Relaxed structures: P-4m2 Ga2AsP(001) [zincblende (100)] on Fm-3m SrO(100)

4 cells of Ga2AsP(001) on 5 of SrO(100), with [010] along [01-3]; the film is strained by +4.0% and +4.0% in the plane and −3.6% along its normal. The learned potential PET-MAD placed the film on the substrate, for up to three pairs of terminations. DFT then relaxed up to 6 Å on each side of the interface, with the rest of the substrate held and the rest of the film rigid, and the same atoms of each slab alone.

The interface (16 As, 32 Ga, 35 O, 16 P and 35 Sr atoms), relaxed in r2SCAN+rVV10:
134
Lattice="3.6408 7.2816 0 -7.2816 3.6408 0 0 0 51.2" pbc="T T F"
Sr 0 0 6.839
Sr -3.641 3.641 6.839
Sr 0 3.641 6.839
Sr -3.641 7.282 6.839
Sr 0 7.282 6.839
O -1.821 1.816 6.91
O -5.462 5.457 6.91
O -1.822 5.457 6.91
O 1.819 5.457 6.91
O -1.822 9.098 6.91
O -0.001 0.001 9.391
Sr -1.82 1.822 9.389
O -3.642 3.642 9.391
O -0.001 3.642 9.391
Sr -5.461 5.463 9.389
Sr -1.82 5.463 9.389
Sr 1.821 5.463 9.389
O -3.642 7.283 9.391
O -0.001 7.283 9.391
Sr -1.82 9.104 9.389
Sr 0 0 11.971
O -1.82 1.82 11.971
Sr -3.641 3.641 11.971
Sr 0 3.641 11.971
O -5.461 5.461 11.971
O -1.82 5.461 11.971
O 1.82 5.461 11.971
Sr -3.641 7.282 11.971
Sr 0 7.282 11.971
O -1.82 9.102 11.971
O 0 0 14.545
Sr -1.82 1.82 14.545
O -3.641 3.641 14.545
O 0 3.641 14.545
Sr -5.461 5.461 14.545
Sr -1.82 5.461 14.545
Sr 1.82 5.461 14.545
O -3.641 7.282 14.545
O 0 7.282 14.545
Sr -1.82 9.102 14.545
Sr 0 0 17.12
O -1.82 1.82 17.12
Sr -3.641 3.641 17.12
Sr 0 3.641 17.12
O -5.461 5.461 17.12
O -1.82 5.461 17.12
O 1.82 5.461 17.12
Sr -3.641 7.282 17.12
Sr 0 7.282 17.12
O -1.82 9.102 17.12
Sr -1.811 1.82 19.674
O 0.023 3.605 19.72
O -7.264 3.669 19.739
O -3.662 3.674 19.719
Sr 1.817 5.439 19.673
Sr -5.46 5.46 19.7
Sr -1.827 5.46 19.674
O -3.656 7.252 19.739
O 0.001 7.281 19.687
Sr -1.816 9.122 19.672
O -1.826 1.782 22.104
O 1.818 5.395 22.084
O -1.81 5.495 22.104
O -1.817 9.166 22.084
Sr 0 7.28 22.201
Sr -3.555 3.549 22.313
Sr -0.081 3.728 22.319
Sr 3.507 7.193 22.305
Sr -3.504 7.367 22.304
O -5.454 5.457 22.676
Ga -5.449 5.451 24.515
P -0.072 2.782 25.392
P -3.541 4.475 25.386
P 1.997 6.317 25.427
P -1.955 8.215 25.423
Ga 0.021 7.266 25.602
Ga -0.835 0.955 26.776
Ga -4.578 2.803 26.76
Ga 0.974 4.45 26.764
Ga -2.768 6.298 26.771
As -2.725 1.832 28.152
As -6.369 3.635 28.212
As -0.88 5.421 28.152
As -4.514 7.257 28.211
Ga 0.018 7.267 29.547
Ga -1.802 3.626 29.571
Ga -5.442 5.446 29.582
Ga -3.622 9.087 29.582
P 0.019 2.716 30.869
P -3.622 4.536 30.869
P 1.839 6.357 30.869
P -1.802 8.177 30.869
Ga -0.891 0.895 32.163
Ga -4.532 2.716 32.163
Ga 0.929 4.536 32.163
Ga -2.712 6.357 32.163
As -2.712 1.806 33.55
As -6.353 3.626 33.55
As -0.892 5.447 33.55
As -4.532 7.267 33.55
Ga -1.802 3.626 34.938
Ga -5.443 5.447 34.938
Ga 0.019 7.267 34.938
Ga -3.622 9.087 34.938
P 0.019 2.716 36.232
P -3.622 4.536 36.232
P 1.839 6.357 36.232
P -1.802 8.177 36.232
Ga -0.891 0.895 37.525
Ga -4.532 2.716 37.525
Ga 0.929 4.536 37.525
Ga -2.712 6.357 37.525
As -2.712 1.806 38.913
As -6.353 3.626 38.913
As -0.892 5.447 38.913
As -4.532 7.267 38.913
Ga -1.802 3.626 40.3
Ga -5.443 5.447 40.3
Ga 0.019 7.267 40.3
Ga -3.622 9.087 40.3
P 0.016 2.718 41.587
P -3.623 4.534 41.587
P 1.838 6.355 41.587
P -1.805 8.179 41.587
Ga -0.891 0.895 42.916
Ga -4.533 2.717 42.915
Ga 0.928 4.537 42.915
Ga -2.712 6.356 42.916
As -2.829 1.576 44.392
As -6.237 3.858 44.395
As -0.776 5.678 44.395
As -4.649 7.037 44.392
Ga -1.796 3.625 44.471
Ga -3.616 9.086 44.471

The strained slab of P-4m2 Ga2AsP(001) [zincblende (100)] alone (16 As, 32 Ga and 16 P atoms), relaxed in r2SCAN+rVV10:
64
Lattice="3.6408 7.2816 0 -7.2816 3.6408 0 0 0 33.6" pbc="T T F"
Ga -5.438 5.439 7.16
Ga 0.023 7.26 7.16
P -0.121 2.782 7.285
P -3.472 4.457 7.285
P 1.989 6.277 7.285
P -1.942 8.243 7.285
Ga -0.887 0.889 8.675
Ga -4.527 2.709 8.675
Ga 0.934 4.529 8.675
Ga -2.707 6.35 8.675
As -2.701 1.812 10.091
As -6.355 3.605 10.091
As -0.894 5.426 10.091
As -4.521 7.273 10.091
Ga -1.798 3.619 11.488
Ga -5.438 5.439 11.468
Ga 0.023 7.259 11.468
Ga -3.618 9.08 11.488
P 0.022 2.707 12.772
P -3.619 4.528 12.772
P 1.843 6.348 12.772
P -1.798 8.168 12.772
Ga -0.888 0.887 14.066
Ga -4.529 2.707 14.066
Ga 0.933 4.528 14.066
Ga -2.708 6.348 14.066
As -2.708 1.797 15.453
As -6.349 3.617 15.453
As -0.888 5.438 15.453
As -4.529 7.258 15.453
Ga -1.798 3.617 16.841
Ga -5.439 5.438 16.841
Ga 0.022 7.258 16.841
Ga -3.619 9.079 16.841
P 0.022 2.707 18.134
P -3.619 4.528 18.134
P 1.843 6.348 18.134
P -1.798 8.168 18.134
Ga -0.888 0.887 19.428
Ga -4.529 2.707 19.428
Ga 0.933 4.528 19.428
Ga -2.708 6.348 19.428
As -2.708 1.797 20.815
As -6.349 3.617 20.815
As -0.888 5.438 20.815
As -4.529 7.258 20.815
Ga -1.798 3.617 22.203
Ga -5.439 5.438 22.203
Ga 0.022 7.258 22.203
Ga -3.619 9.079 22.203
P 0.019 2.709 23.49
P -3.619 4.526 23.489
P 1.842 6.346 23.489
P -1.801 8.17 23.49
Ga -0.888 0.886 24.819
Ga -4.529 2.708 24.818
Ga 0.932 4.529 24.818
Ga -2.708 6.347 24.819
As -2.825 1.567 26.295
As -6.234 3.849 26.298
As -0.773 5.67 26.298
As -4.646 7.029 26.295
Ga -1.792 3.616 26.373
Ga -3.613 9.077 26.373

The interface (16 As, 32 Ga, 35 O, 16 P and 35 Sr atoms), relaxed in r2SCAN+rVV10:
134
Lattice="3.6408 7.2816 0 -7.2816 3.6408 0 0 0 51.2" pbc="T T F"
Sr 0 0 6.869
O -1.821 1.816 6.94
Sr -3.641 3.641 6.869
Sr 0 3.641 6.869
O -5.462 5.457 6.94
O -1.822 5.457 6.94
O 1.819 5.457 6.94
Sr -3.641 7.282 6.869
Sr 0 7.282 6.869
O -1.822 9.098 6.94
O -0.001 0.001 9.42
Sr -1.82 1.822 9.419
O -3.642 3.642 9.42
O -0.001 3.642 9.42
Sr -5.461 5.463 9.419
Sr -1.82 5.463 9.419
Sr 1.821 5.463 9.419
O -3.642 7.283 9.42
O -0.001 7.283 9.42
Sr -1.82 9.104 9.419
Sr 0 0 12
O -1.82 1.82 12
Sr -3.641 3.641 12
Sr 0 3.641 12
O -5.461 5.461 12
O -1.82 5.461 12
O 1.82 5.461 12
Sr -3.641 7.282 12
Sr 0 7.282 12
O -1.82 9.102 12
O 0 0 14.575
Sr -1.82 1.82 14.575
O -3.641 3.641 14.575
O 0 3.641 14.575
Sr -5.461 5.461 14.575
Sr -1.82 5.461 14.575
Sr 1.82 5.461 14.575
O -3.641 7.282 14.575
O 0 7.282 14.575
Sr -1.82 9.102 14.575
Sr 0 0 17.149
O -1.82 1.82 17.149
Sr -3.641 3.641 17.149
Sr 0 3.641 17.149
O -5.461 5.461 17.149
O -1.82 5.461 17.149
O 1.82 5.461 17.149
Sr -3.641 7.282 17.149
Sr 0 7.282 17.149
O -1.82 9.102 17.149
Sr -1.827 1.797 19.673
O -3.668 3.613 19.728
O 0.035 3.667 19.727
Sr -5.459 5.459 19.717
Sr -1.806 5.481 19.671
Sr 1.823 5.458 19.739
Sr -1.815 9.103 19.741
O 0.004 7.279 19.756
O -3.642 7.352 19.772
O -3.631 10.848 19.773
O -1.803 1.823 22.02
O -1.824 5.455 22.02
O -5.456 5.46 22.113
Sr -0.114 3.554 22.272
Sr -3.517 3.726 22.271
Sr -0.011 0.139 22.427
Sr -3.616 7.14 22.415
Sr 0.009 7.274 22.434
O 1.777 5.436 22.708
O -1.748 9.113 22.707
Ga 1.428 5.039 24.559
Ga -1.384 9.496 24.558
As -2.714 1.677 25.21
As -0.878 5.567 25.215
As -4.219 7.187 25.45
As -6.646 3.712 25.455
Ga -1.792 3.622 26.627
Ga -5.429 5.447 26.784
Ga 0.029 7.264 26.807
Ga -3.61 9.086 26.935
P 0.002 2.724 28.03
P -3.582 4.523 28.032
P 1.828 6.365 28.149
P -1.767 8.163 28.149
Ga -0.875 0.916 29.384
Ga -4.498 2.728 29.382
Ga 0.917 4.519 29.382
Ga -2.705 6.331 29.384
As -2.7 1.803 30.773
As -6.341 3.623 30.773
As -0.88 5.444 30.773
As -4.52 7.264 30.773
Ga -1.79 3.623 32.161
Ga -5.431 5.444 32.161
Ga 0.031 7.264 32.161
Ga -3.61 9.085 32.161
P 0.031 2.713 33.454
P -3.61 4.534 33.454
P 1.851 6.354 33.454
P -1.79 8.174 33.454
Ga -0.88 0.893 34.748
Ga -4.52 2.713 34.748
Ga 0.941 4.534 34.748
Ga -2.7 6.354 34.748
As -2.7 1.803 36.135
As -6.341 3.623 36.135
As -0.88 5.444 36.135
As -4.52 7.264 36.135
Ga -1.79 3.623 37.523
Ga -5.431 5.444 37.523
Ga 0.031 7.264 37.523
Ga -3.61 9.085 37.523
P 0.031 2.713 38.816
P -3.61 4.534 38.816
P 1.851 6.354 38.816
P -1.79 8.174 38.816
Ga -0.88 0.893 40.11
Ga -4.52 2.713 40.11
Ga 0.941 4.534 40.11
Ga -2.7 6.354 40.11
As -2.708 1.807 41.484
As -6.333 3.621 41.483
As -0.872 5.441 41.483
As -4.528 7.268 41.484
Ga -1.791 3.626 42.893
Ga -5.43 5.446 42.897
Ga 0.031 7.266 42.897
Ga -3.612 9.087 42.893
P 0.099 2.857 44.274
P -3.683 4.392 44.276
P 1.779 6.212 44.276
P -1.722 8.318 44.274
Ga -0.876 0.892 44.357
Ga -2.697 6.354 44.357

The strained slab of P-4m2 Ga2AsP(001) [zincblende (100)] alone (16 As, 32 Ga and 16 P atoms), relaxed in r2SCAN+rVV10:
64
Lattice="3.6408 7.2816 0 -7.2816 3.6408 0 0 0 33.6" pbc="T T F"
Ga -4.511 2.705 7.157
Ga 0.949 4.525 7.156
As -2.452 1.676 7.285
As -6.57 3.735 7.286
As -1.109 5.556 7.285
As -4.272 7.137 7.284
Ga -1.781 3.615 8.785
Ga -5.421 5.437 8.784
Ga 0.04 7.257 8.785
Ga -3.601 9.076 8.784
P 0.04 2.704 10.106
P -3.601 4.525 10.106
P 1.86 6.345 10.106
P -1.781 8.165 10.106
Ga -0.869 0.883 11.398
Ga -4.51 2.703 11.399
Ga 0.951 4.524 11.399
Ga -2.69 6.344 11.398
As -2.69 1.793 12.786
As -6.331 3.613 12.786
As -0.87 5.433 12.786
As -4.51 7.254 12.786
Ga -1.78 3.613 14.173
Ga -5.42 5.433 14.173
Ga 0.041 7.254 14.173
Ga -3.6 9.074 14.173
P 0.041 2.703 15.467
P -3.6 4.523 15.467
P 1.861 6.344 15.467
P -1.78 8.164 15.467
Ga -0.87 0.882 16.76
Ga -4.51 2.703 16.76
Ga 0.951 4.523 16.76
Ga -2.69 6.344 16.76
As -2.69 1.793 18.148
As -6.331 3.613 18.148
As -0.87 5.433 18.148
As -4.51 7.254 18.148
Ga -1.78 3.613 19.535
Ga -5.42 5.433 19.535
Ga 0.041 7.254 19.535
Ga -3.6 9.074 19.535
P 0.041 2.703 20.829
P -3.6 4.523 20.829
P 1.861 6.344 20.829
P -1.78 8.164 20.829
Ga -0.87 0.882 22.122
Ga -4.51 2.703 22.122
Ga 0.951 4.523 22.122
Ga -2.69 6.344 22.122
As -2.697 1.796 23.496
As -6.323 3.611 23.495
As -0.862 5.431 23.495
As -4.518 7.258 23.496
Ga -1.781 3.615 24.906
Ga -5.42 5.436 24.909
Ga 0.041 7.256 24.909
Ga -3.602 9.076 24.906
P 0.109 2.846 26.287
P -3.672 4.381 26.289
P 1.789 6.202 26.289
P -1.712 8.307 26.287
Ga -0.866 0.882 26.37
Ga -2.687 6.343 26.37
